Relaxed structures from a DFT study of the gas-phase ligand exchange CoCl2 + Al(CH3)3 → Co(CH3)Cl + Al(CH3)2Cl

They can include metastable forms and fragments. Learned potentials proposed many of the starting structures.

A free molecule (1 C, 1 Cl, 1 Co and 3 H atoms, quartet), relaxed in ωB97X-D3(BJ):
6
pbc="F F F"
Co 0.891 0.658 -0.285
C -0.632 -0.467 0.202
H -1.345 0.083 0.843
H -1.18 -0.807 -0.694
H -0.304 -1.364 0.757
Cl 2.57 1.897 -0.823

The products' complex (1 Al, 3 C, 2 Cl, 1 Co and 9 H atoms, quartet), relaxed in ωB97X-D3(BJ):
16
pbc="F F F"
Co -1.974 0.073 0.101
Cl -0.451 -1.407 1.043
Cl -0.39 1.759 -0.111
Al 1.142 0.124 0.406
C -3.609 -0.259 -0.918
H -3.363 -0.624 -1.929
H -4.2 0.668 -1.016
H -4.232 -1.018 -0.415
C 2.105 0.686 1.997
H 2.737 -0.128 2.392
H 2.768 1.541 1.782
H 1.418 0.993 2.803
C 1.893 -0.504 -1.272
H 2.509 -1.408 -1.124
H 2.54 0.261 -1.735
H 1.107 -0.757 -2.003

An intermediate (1 Al, 3 C, 2 Cl, 1 Co and 9 H atoms, quartet), relaxed in ωB97X-D3(BJ):
16
pbc="F F F"
Co -1.779 0.188 -0.85
Cl -1.887 -0.653 1.383
Cl -3.358 0.602 -2.245
Al 0.175 -0.191 0.544
C 1.723 -0.498 1.662
H 2.659 -0.234 1.14
H 1.678 0.105 2.584
H 1.798 -1.556 1.962
C -0.258 1.707 -0.065
H -0.352 2.27 0.879
H -1.066 2.135 -0.705
H 0.668 2.025 -0.575
C -0.046 -1.266 -1.177
H -0.821 -1.269 -1.979
H 0.889 -1.052 -1.725
H -0.022 -2.314 -0.835
